Relaxed crystal structures

Ba4OF6 (P42/nmc), relaxed in PBE0:
{"group": "P4_2/nmc", "origin": 2, "cell": {"a": 8.704, "c": 6.26}, "sites": [["Ba", "8g", 0.25, 0.0034, 0.0452], ["O", "2a", 0.75, 0.25, 0.75], ["F", "4d", 0.25, 0.25, 0.2864], ["F", "8f", 0.5283, 0.4717, 0.25]]}

Ba15YbO4F24 (Cm), relaxed in PBE0:
{"group": "Cm", "cell": {"a": 12.44, "b": 17.305, "c": 10.626, "beta": 125.52}, "sites": [["Ba", "2a", 0, 0, 0], ["Ba", "2a", 0.2467, 0, 0.4992], ["Ba", "2a", 0.5016, 0, 0.0123], ["Ba", "4b", 0.0426, 0.2503, 0.0004], ["Ba", "4b", 0.1654, 0.1254, 0.752], ["Ba", "4b", 0.1698, 0.375, 0.7492], ["Ba", "4b", 0.2945, 0.2523, 0.5074], ["Ba", "4b", 0.3715, 0.379, 0.2548], ["Ba", "4b", 0.3775, 0.1231, 0.2569], ["Yb", "2a", 0.7454, 0, 0.5], ["O", "2a", 0.272, 0, 0.7546], ["O", "2a", 0.7734, 0, 0.736], ["O", "4b", 0.2729, 0.2508, 0.2549], ["F", "2a", 0.0024, 0, 0.2506], ["F", "2a", 0.2532, 0, 0.2509], ["F", "2a", 0.5194, 0, 0.2739], ["F", "2a", 0.7508, 0, 0.2658], ["F", "4b", 0.0387, 0.2504, 0.7512], ["F", "4b", 0.129, 0.1403, 0.474], ["F", "4b", 0.1336, 0.3914, 0.9753], ["F", "4b", 0.135, 0.1119, 0.9784], ["F", "4b", 0.1373, 0.3661, 0.4752], ["F", "4b", 0.2884, 0.2495, 0.754], ["F", "4b", 0.4027, 0.3982, 0.5364], ["F", "4b", 0.4092, 0.3622, 0.0294], ["F", "4b", 0.4102, 0.111, 0.5322], ["F", "4b", 0.4107, 0.1385, 0.0325]]}

Ba15MgO4F24 (Cm), relaxed in PBE0:
{"group": "Cm", "cell": {"a": 12.536, "b": 17.388, "c": 10.448, "beta": 125.4}, "sites": [["Ba", "2a", 0, 0, 0], ["Ba", "2a", 0.2503, 0, 0.5102], ["Ba", "2a", 0.5091, 0, 0.0352], ["Ba", "4b", 0.0488, 0.2499, 0.0171], ["Ba", "4b", 0.1748, 0.3767, 0.7613], ["Ba", "4b", 0.1779, 0.1279, 0.7683], ["Ba", "4b", 0.3046, 0.2544, 0.5238], ["Ba", "4b", 0.3775, 0.3807, 0.2748], ["Ba", "4b", 0.3777, 0.1237, 0.2684], ["Mg", "2a", 0.6993, 0, 0.4933], ["O", "2a", 0.2834, 0, 0.7751], ["O", "2a", 0.7648, 0, 0.7196], ["O", "4b", 0.2792, 0.2515, 0.2649], ["F", "2a", 0.0019, 0, 0.2591], ["F", "2a", 0.25, 0, 0.2553], ["F", "2a", 0.5147, 0, 0.2987], ["F", "2a", 0.7493, 0, 0.3404], ["F", "4b", 0.0504, 0.2549, 0.7722], ["F", "4b", 0.139, 0.1123, 0.9904], ["F", "4b", 0.139, 0.1403, 0.4822], ["F", "4b", 0.1441, 0.3975, 0.9972], ["F", "4b", 0.1474, 0.3774, 0.4819], ["F", "4b", 0.2947, 0.2528, 0.7683], ["F", "4b", 0.4136, 0.3654, 0.038], ["F", "4b", 0.4169, 0.1105, 0.5465], ["F", "4b", 0.4216, 0.1389, 0.0517], ["F", "4b", 0.4337, 0.3774, 0.5529]]}

Ba15SnO4F24 (Cm), relaxed in PBE0:
{"group": "Cm", "cell": {"a": 12.605, "b": 17.457, "c": 10.687, "beta": 126.12}, "sites": [["Ba", "2a", 0, 0, 0], ["Ba", "2a", 0.2468, 0, 0.4978], ["Ba", "2a", 0.5032, 0, 0.0146], ["Ba", "4b", 0.0393, 0.25, 0.997], ["Ba", "4b", 0.1618, 0.3695, 0.7489], ["Ba", "4b", 0.1678, 0.1257, 0.7486], ["Ba", "4b", 0.2942, 0.2529, 0.5024], ["Ba", "4b", 0.3702, 0.1236, 0.2507], ["Ba", "4b", 0.373, 0.3778, 0.2516], ["Sn", "2a", 0.7294, 0, 0.5117], ["O", "2a", 0.2734, 0, 0.7532], ["O", "2a", 0.7505, 0, 0.7145], ["O", "4b", 0.2683, 0.2491, 0.247], ["F", "2a", 0.0044, 0, 0.2454], ["F", "2a", 0.2466, 0, 0.2438], ["F", "2a", 0.5119, 0, 0.2802], ["F", "2a", 0.7534, 0, 0.2288], ["F", "4b", 0.0393, 0.2502, 0.7532], ["F", "4b", 0.1247, 0.388, 0.9665], ["F", "4b", 0.1294, 0.1098, 0.9711], ["F", "4b", 0.134, 0.1389, 0.4693], ["F", "4b", 0.1355, 0.3682, 0.4783], ["F", "4b", 0.285, 0.2502, 0.7487], ["F", "4b", 0.4044, 0.3652, 0.0181], ["F", "4b", 0.4083, 0.1123, 0.5275], ["F", "4b", 0.4119, 0.1387, 0.0351], ["F", "4b", 0.42, 0.3775, 0.5254]]}

SnF2 (Fm-3m), relaxed in PBE0:
{"group": "Fm-3m", "cell": {"a": 5.851}, "sites": [["Sn", "4a", 0, 0, 0], ["F", "8c", 0.25, 0.25, 0.25]]}

Ba15CdO4F24 (Cm), relaxed in PBE0:
{"group": "Cm", "cell": {"a": 12.439, "b": 17.422, "c": 10.508, "beta": 125.26}, "sites": [["Ba", "2a", 0, 0, 0], ["Ba", "2a", 0.2446, 0, 0.5018], ["Ba", "2a", 0.5032, 0, 0.0195], ["Ba", "4b", 0.0429, 0.2508, 0.0053], ["Ba", "4b", 0.1659, 0.1257, 0.7559], ["Ba", "4b", 0.1688, 0.3735, 0.7457], ["Ba", "4b", 0.2958, 0.249, 0.5117], ["Ba", "4b", 0.3713, 0.3782, 0.2588], ["Ba", "4b", 0.3768, 0.1228, 0.2596], ["Cd", "2a", 0.7595, 0, 0.5089], ["O", "2a", 0.2724, 0, 0.7621], ["O", "2a", 0.7734, 0, 0.7183], ["O", "4b", 0.2724, 0.2506, 0.2556], ["F", "2a", 0.2489, 0, 0.2493], ["F", "2a", 0.5314, 0, 0.2946], ["F", "2a", 0.755, 0, 0.2892], ["F", "2a", 0.9978, 0, 0.2497], ["F", "4b", 0.0423, 0.2523, 0.7566], ["F", "4b", 0.1177, 0.3419, 0.4714], ["F", "4b", 0.1291, 0.1371, 0.4765], ["F", "4b", 0.1323, 0.1122, 0.98], ["F", "4b", 0.136, 0.3937, 0.9797], ["F", "4b", 0.2912, 0.2482, 0.7622], ["F", "4b", 0.401, 0.3942, 0.5399], ["F", "4b", 0.4069, 0.3644, 0.0271], ["F", "4b", 0.4105, 0.1084, 0.5384], ["F", "4b", 0.4118, 0.1368, 0.0358]]}

YbF2 (Fm-3m), no spin, relaxed in PBE0:
{"group": "Fm-3m", "cell": {"a": 5.618}, "sites": [["Yb", "4a", 0, 0, 0], ["F", "8c", 0.25, 0.25, 0.25]]}

Ba15CdO4F24 (Cm), relaxed in r2SCAN:
{"group": "Cm", "cell": {"a": 12.417, "b": 17.388, "c": 10.503, "beta": 125.22}, "sites": [["Ba", "2a", 0, 0, 0], ["Ba", "2a", 0.2445, 0, 0.5017], ["Ba", "2a", 0.5032, 0, 0.0203], ["Ba", "4b", 0.0419, 0.2509, 0.0056], ["Ba", "4b", 0.1643, 0.1258, 0.7558], ["Ba", "4b", 0.1684, 0.374, 0.7469], ["Ba", "4b", 0.2955, 0.2496, 0.5127], ["Ba", "4b", 0.3712, 0.3788, 0.2595], ["Ba", "4b", 0.3772, 0.1225, 0.2601], ["Cd", "2a", 0.7569, 0, 0.5076], ["O", "2a", 0.2721, 0, 0.7622], ["O", "2a", 0.774, 0, 0.7198], ["O", "4b", 0.2729, 0.2506, 0.2564], ["F", "2a", 0.2491, 0, 0.2496], ["F", "2a", 0.5314, 0, 0.2945], ["F", "2a", 0.7539, 0, 0.2888], ["F", "2a", 0.9987, 0, 0.2501], ["F", "4b", 0.0413, 0.2524, 0.757], ["F", "4b", 0.1213, 0.3465, 0.4727], ["F", "4b", 0.1289, 0.1376, 0.4771], ["F", "4b", 0.1326, 0.1128, 0.9819], ["F", "4b", 0.1355, 0.3932, 0.9805], ["F", "4b", 0.2896, 0.2485, 0.7621], ["F", "4b", 0.4002, 0.395, 0.54], ["F", "4b", 0.4064, 0.3646, 0.0277], ["F", "4b", 0.4099, 0.109, 0.5381], ["F", "4b", 0.4101, 0.1367, 0.0344]]}

Ba15ZnO4F24 (Cm), relaxed in r2SCAN:
{"group": "Cm", "cell": {"a": 12.436, "b": 17.515, "c": 10.362, "beta": 125.01}, "sites": [["Ba", "2a", 0, 0, 0], ["Ba", "2a", 0.2447, 0, 0.5071], ["Ba", "2a", 0.5045, 0, 0.0288], ["Ba", "4b", 0.0442, 0.2509, 0.016], ["Ba", "4b", 0.1674, 0.1272, 0.7631], ["Ba", "4b", 0.1703, 0.374, 0.7514], ["Ba", "4b", 0.3008, 0.2482, 0.5225], ["Ba", "4b", 0.3737, 0.379, 0.2708], ["Ba", "4b", 0.3769, 0.1229, 0.2664], ["Zn", "2a", 0.7371, 0, 0.5033], ["O", "2a", 0.2756, 0, 0.7734], ["O", "2a", 0.77, 0, 0.6998], ["O", "4b", 0.2759, 0.2503, 0.2612], ["F", "2a", 0.2467, 0, 0.2505], ["F", "2a", 0.5381, 0, 0.3177], ["F", "2a", 0.7575, 0, 0.3314], ["F", "2a", 0.9963, 0, 0.2534], ["F", "4b", 0.0482, 0.2555, 0.7694], ["F", "4b", 0.1171, 0.339, 0.4749], ["F", "4b", 0.1328, 0.1135, 0.9888], ["F", "4b", 0.1326, 0.1363, 0.4812], ["F", "4b", 0.14, 0.3965, 0.9914], ["F", "4b", 0.293, 0.2493, 0.7727], ["F", "4b", 0.4073, 0.367, 0.0307], ["F", "4b", 0.4125, 0.3821, 0.5494], ["F", "4b", 0.4132, 0.1074, 0.5478], ["F", "4b", 0.4151, 0.1357, 0.0438]]}

Ba15CaO4F24 (Cm), relaxed in PBE0:
{"group": "Cm", "cell": {"a": 12.426, "b": 17.288, "c": 10.6, "beta": 125.46}, "sites": [["Ba", "2a", 0, 0, 0], ["Ba", "2a", 0.2467, 0, 0.5002], ["Ba", "2a", 0.5019, 0, 0.0144], ["Ba", "4b", 0.0433, 0.2504, 0.0021], ["Ba", "4b", 0.1654, 0.1254, 0.7533], ["Ba", "4b", 0.1707, 0.3756, 0.7497], ["Ba", "4b", 0.295, 0.2527, 0.5093], ["Ba", "4b", 0.3714, 0.3794, 0.2568], ["Ba", "4b", 0.3786, 0.123, 0.2589], ["Ca", "2a", 0.746, 0, 0.4993], ["O", "2a", 0.2722, 0, 0.7562], ["O", "2a", 0.7743, 0, 0.7337], ["O", "4b", 0.2738, 0.251, 0.2566], ["F", "2a", 0.0022, 0, 0.2514], ["F", "2a", 0.2534, 0, 0.2517], ["F", "2a", 0.5218, 0, 0.2782], ["F", "2a", 0.7502, 0, 0.2726], ["F", "4b", 0.0392, 0.2508, 0.7525], ["F", "4b", 0.1289, 0.1405, 0.4751], ["F", "4b", 0.1347, 0.3921, 0.9773], ["F", "4b", 0.1357, 0.112, 0.9802], ["F", "4b", 0.1382, 0.3667, 0.476], ["F", "4b", 0.2889, 0.2496, 0.7557], ["F", "4b", 0.4023, 0.3994, 0.5393], ["F", "4b", 0.4094, 0.3625, 0.0305], ["F", "4b", 0.4107, 0.1107, 0.5339], ["F", "4b", 0.4113, 0.1384, 0.034]]}

Ba15MnO4F24 (Cm), relaxed in PBE0:
{"group": "Cm", "cell": {"a": 12.41, "b": 17.399, "c": 10.465, "beta": 125.16}, "sites": [["Ba", "2a", 0, 0, 0], ["Ba", "2a", 0.2459, 0, 0.5061], ["Ba", "2a", 0.507, 0, 0.0274], ["Ba", "4b", 0.0445, 0.2511, 0.0097], ["Ba", "4b", 0.167, 0.1253, 0.7606], ["Ba", "4b", 0.1709, 0.3743, 0.747], ["Ba", "4b", 0.2975, 0.2483, 0.5166], ["Ba", "4b", 0.3724, 0.3786, 0.2627], ["Ba", "4b", 0.3787, 0.1228, 0.2646], ["Mn", "2a", 0.7674, 0, 0.5156], ["O", "2a", 0.2749, 0, 0.7686], ["O", "2a", 0.7757, 0, 0.7107], ["O", "4b", 0.274, 0.2507, 0.2601], ["F", "2a", 0.25, 0, 0.2522], ["F", "2a", 0.5478, 0, 0.3168], ["F", "2a", 0.7587, 0, 0.2958], ["F", "2a", 0.999, 0, 0.2523], ["F", "4b", 0.0441, 0.2524, 0.7602], ["F", "4b", 0.1128, 0.3342, 0.4739], ["F", "4b", 0.1299, 0.1362, 0.4814], ["F", "4b", 0.1341, 0.1126, 0.9851], ["F", "4b", 0.1379, 0.3943, 0.9834], ["F", "4b", 0.2936, 0.2476, 0.7682], ["F", "4b", 0.3962, 0.399, 0.5468], ["F", "4b", 0.4078, 0.3649, 0.0299], ["F", "4b", 0.412, 0.1078, 0.5433], ["F", "4b", 0.4138, 0.136, 0.0409]]}

Ba15PbO4F24 (Cm), relaxed in PBE0:
{"group": "Cm", "cell": {"a": 12.521, "b": 17.404, "c": 10.671, "beta": 125.66}, "sites": [["Ba", "2a", 0, 0, 0], ["Ba", "2a", 0.2445, 0, 0.4949], ["Ba", "2a", 0.4996, 0, 0.0068], ["Ba", "4b", 0.039, 0.2502, 0.9944], ["Ba", "4b", 0.1638, 0.3714, 0.7451], ["Ba", "4b", 0.165, 0.1257, 0.7468], ["Ba", "4b", 0.2921, 0.2517, 0.5008], ["Ba", "4b", 0.3703, 0.3779, 0.2488], ["Ba", "4b", 0.3713, 0.1233, 0.2486], ["Pb", "2a", 0.7414, 0, 0.5046], ["O", "2a", 0.2692, 0, 0.7488], ["O", "2a", 0.7671, 0, 0.7261], ["O", "4b", 0.2676, 0.2503, 0.2469], ["F", "2a", 0.0021, 0, 0.2457], ["F", "2a", 0.2475, 0, 0.2446], ["F", "2a", 0.4999, 0, 0.2542], ["F", "2a", 0.7504, 0, 0.2347], ["F", "4b", 0.0371, 0.2505, 0.7472], ["F", "4b", 0.127, 0.3886, 0.9652], ["F", "4b", 0.1294, 0.1108, 0.9703], ["F", "4b", 0.129, 0.1394, 0.4685], ["F", "4b", 0.1298, 0.3625, 0.4717], ["F", "4b", 0.2854, 0.2499, 0.7479], ["F", "4b", 0.4043, 0.3637, 0.0198], ["F", "4b", 0.4079, 0.111, 0.5268], ["F", "4b", 0.4079, 0.1396, 0.0274], ["F", "4b", 0.4082, 0.3884, 0.5291]]}

Ba15SrO4F24 (Cm), relaxed in PBE0:
{"group": "Cm", "cell": {"a": 12.47, "b": 17.333, "c": 10.664, "beta": 125.57}, "sites": [["Ba", "2a", 0, 0, 0], ["Ba", "2a", 0.2466, 0, 0.4964], ["Ba", "2a", 0.5006, 0, 0.0066], ["Ba", "4b", 0.0425, 0.2502, 0.9973], ["Ba", "4b", 0.1667, 0.126, 0.7496], ["Ba", "4b", 0.1698, 0.3747, 0.7482], ["Ba", "4b", 0.295, 0.2517, 0.5045], ["Ba", "4b", 0.3722, 0.3782, 0.2516], ["Ba", "4b", 0.376, 0.1231, 0.2526], ["Sr", "2a", 0.7448, 0, 0.494], ["O", "2a", 0.2714, 0, 0.7509], ["O", "2a", 0.7731, 0, 0.7417], ["O", "4b", 0.2723, 0.2506, 0.2516], ["F", "2a", 0.0024, 0, 0.2491], ["F", "2a", 0.2532, 0, 0.2493], ["F", "2a", 0.5115, 0, 0.2609], ["F", "2a", 0.7508, 0, 0.2597], ["F", "4b", 0.0388, 0.2503, 0.7491], ["F", "4b", 0.13, 0.1401, 0.4715], ["F", "4b", 0.1334, 0.3907, 0.9727], ["F", "4b", 0.134, 0.1115, 0.9744], ["F", "4b", 0.1362, 0.3657, 0.4723], ["F", "4b", 0.2888, 0.2499, 0.7506], ["F", "4b", 0.4059, 0.3949, 0.532], ["F", "4b", 0.4103, 0.111, 0.529], ["F", "4b", 0.4105, 0.1389, 0.0291], ["F", "4b", 0.4098, 0.3615, 0.028]]}

Ba15CaO4F24 (Cm), relaxed in r2SCAN:
{"group": "Cm", "cell": {"a": 12.409, "b": 17.267, "c": 10.595, "beta": 125.43}, "sites": [["Ba", "2a", 0, 0, 0], ["Ba", "2a", 0.2464, 0, 0.4996], ["Ba", "2a", 0.5014, 0, 0.0146], ["Ba", "4b", 0.0416, 0.2504, 0.0015], ["Ba", "4b", 0.1635, 0.1255, 0.7526], ["Ba", "4b", 0.1693, 0.3757, 0.7498], ["Ba", "4b", 0.2936, 0.253, 0.5092], ["Ba", "4b", 0.371, 0.3799, 0.2569], ["Ba", "4b", 0.3785, 0.1229, 0.2587], ["Ca", "2a", 0.7446, 0, 0.4984], ["O", "2a", 0.2714, 0, 0.7556], ["O", "2a", 0.7742, 0, 0.7331], ["O", "4b", 0.273, 0.2512, 0.2564], ["F", "2a", 0.0023, 0, 0.2509], ["F", "2a", 0.2531, 0, 0.2514], ["F", "2a", 0.5212, 0, 0.2775], ["F", "2a", 0.7492, 0, 0.273], ["F", "4b", 0.0378, 0.251, 0.7523], ["F", "4b", 0.1285, 0.1403, 0.4752], ["F", "4b", 0.134, 0.3918, 0.9775], ["F", "4b", 0.1355, 0.1125, 0.9811], ["F", "4b", 0.1388, 0.3687, 0.4765], ["F", "4b", 0.2871, 0.2497, 0.7553], ["F", "4b", 0.4008, 0.3997, 0.5383], ["F", "4b", 0.408, 0.3628, 0.03], ["F", "4b", 0.4095, 0.1114, 0.533], ["F", "4b", 0.4092, 0.1382, 0.0321]]}
